Relaxed structures from a DFT study of rutile TiO2 with 2 Al for Ti and 1 O vacancy in 8 formula units; lowest arrangement found, (110) film strained 50% of the way to the lattice of RuO2

They can include metastable forms, forms that only their symmetry keeps from distorting, and reference structures, such as a clean host or a free molecule. Many lattices were held, and may come from another functional. Learned potentials proposed many of the starting structures, and made any amorphous part.

A crystal, started in the rutile structure (Al2Ti6O15), loosely relaxed in PBEsol while clamped as a (110) film:
{"group": "Cm", "cell": {"a": 13.658, "b": 6.268, "c": 6.461, "beta": 117.78}, "sites": [["Al", "2a", 0.3641, 0.5, 0.3722], ["Al", "2a", 0.3941, 0, 0.926], ["O", "2a", 0.0044, 0.5, 0.2213], ["O", "2a", 0.2483, 0.5, 0.4523], ["O", "2a", 0.2495, 0.5, 0.0602], ["O", "2a", 0.2528, 0, 0.9131], ["O", "2a", 0.4859, 0.5, 0.6936], ["O", "2a", 0.4903, 0.5, 0.3099], ["O", "2a", 0.4995, 0, 0.8174], ["O", "4b", 0.1247, 0.298, 0.6316], ["O", "4b", 0.127, 0.1897, 0.1338], ["O", "4b", 0.3664, 0.1951, 0.3756], ["O", "4b", 0.375, 0.2963, 0.8802], ["Ti", "2a", 0.0973, 0, 0.6283], ["Ti", "2a", 0.1284, 0.5, 0.1146], ["Ti", "2a", 0.2473, 0.5, 0.7377], ["Ti", "2a", 0.2479, 0, 0.1889], ["Ti", "2a", 0.4909, 0, 0.4977], ["Ti", "2a", 0.492, 0.5, 0.0175]]}

A crystal, started in the rutile structure (Al2Ti6O15), relaxed in PBEsol while clamped as a (110) film:
{"group": "Cm", "cell": {"a": 13.66, "b": 6.268, "c": 6.484, "beta": 117.79}, "sites": [["Al", "2a", 0.3756, 0.5, 0.365], ["Al", "2a", 0.4049, 0, 0.9187], ["O", "2a", 0.0028, 0, 0.3021], ["O", "2a", 0.0071, 0.5, 0.8048], ["O", "2a", 0.0163, 0.5, 0.212], ["O", "2a", 0.2606, 0.5, 0.4484], ["O", "2a", 0.2611, 0.5, 0.0537], ["O", "2a", 0.264, 0, 0.9028], ["O", "2a", 0.4963, 0.5, 0.6839], ["O", "4b", 0.135, 0.299, 0.6258], ["O", "4b", 0.1388, 0.1909, 0.122], ["O", "4b", 0.3774, 0.1953, 0.3662], ["O", "4b", 0.3867, 0.2971, 0.8755], ["Ti", "2a", 0.0012, 0.5, 0.5179], ["Ti", "2a", 0.0033, 0, 0.0075], ["Ti", "2a", 0.1079, 0, 0.6189], ["Ti", "2a", 0.1403, 0.5, 0.1612], ["Ti", "2a", 0.258, 0.5, 0.7659], ["Ti", "2a", 0.2597, 0, 0.1784]]}

A crystal, started in the rutile structure (Al2Ti6O15), relaxed in r2SCAN+rVV10 while clamped as a (110) film:
{"group": "Cm", "cell": {"a": 13.672, "b": 6.269, "c": 6.451, "beta": 117.56}, "sites": [["Al", "2a", 0.3755, 0.5, 0.3656], ["Al", "2a", 0.4047, 0, 0.9178], ["O", "2a", 0.0014, 0, 0.301], ["O", "2a", 0.0076, 0.5, 0.8059], ["O", "2a", 0.0152, 0.5, 0.2107], ["O", "2a", 0.2608, 0.5, 0.4484], ["O", "2a", 0.2614, 0.5, 0.0547], ["O", "2a", 0.2646, 0, 0.9042], ["O", "2a", 0.4967, 0.5, 0.6836], ["O", "4b", 0.1351, 0.2986, 0.6248], ["O", "4b", 0.1386, 0.1907, 0.1236], ["O", "4b", 0.3773, 0.1958, 0.3678], ["O", "4b", 0.3865, 0.2962, 0.8746], ["Ti", "2a", 0.0013, 0.5, 0.5165], ["Ti", "2a", 0.0032, 0, 0.0069], ["Ti", "2a", 0.1084, 0, 0.6179], ["Ti", "2a", 0.1402, 0.5, 0.1595], ["Ti", "2a", 0.2587, 0.5, 0.7647], ["Ti", "2a", 0.2601, 0, 0.1809]]}

A crystal, started in the rutile structure (Al2Ti6O15), relaxed in LDA while clamped as a (110) film:
{"group": "Cm", "cell": {"a": 13.565, "b": 6.224, "c": 6.409, "beta": 117.71}, "sites": [["Al", "2a", 0.3754, 0.5, 0.3654], ["Al", "2a", 0.4046, 0, 0.9177], ["O", "2a", 0.0022, 0, 0.3019], ["O", "2a", 0.0085, 0.5, 0.8073], ["O", "2a", 0.016, 0.5, 0.2128], ["O", "2a", 0.2604, 0.5, 0.4491], ["O", "2a", 0.2605, 0.5, 0.0536], ["O", "2a", 0.2638, 0, 0.9024], ["O", "2a", 0.4959, 0.5, 0.6847], ["O", "4b", 0.1347, 0.2989, 0.6254], ["O", "4b", 0.1385, 0.1906, 0.1226], ["O", "4b", 0.3774, 0.1956, 0.3669], ["O", "4b", 0.3863, 0.2967, 0.875], ["Ti", "2a", 0.0023, 0.5, 0.5163], ["Ti", "2a", 0.0041, 0, 0.008], ["Ti", "2a", 0.1082, 0, 0.6199], ["Ti", "2a", 0.1399, 0.5, 0.1572], ["Ti", "2a", 0.259, 0.5, 0.7636], ["Ti", "2a", 0.2602, 0, 0.1804]]}
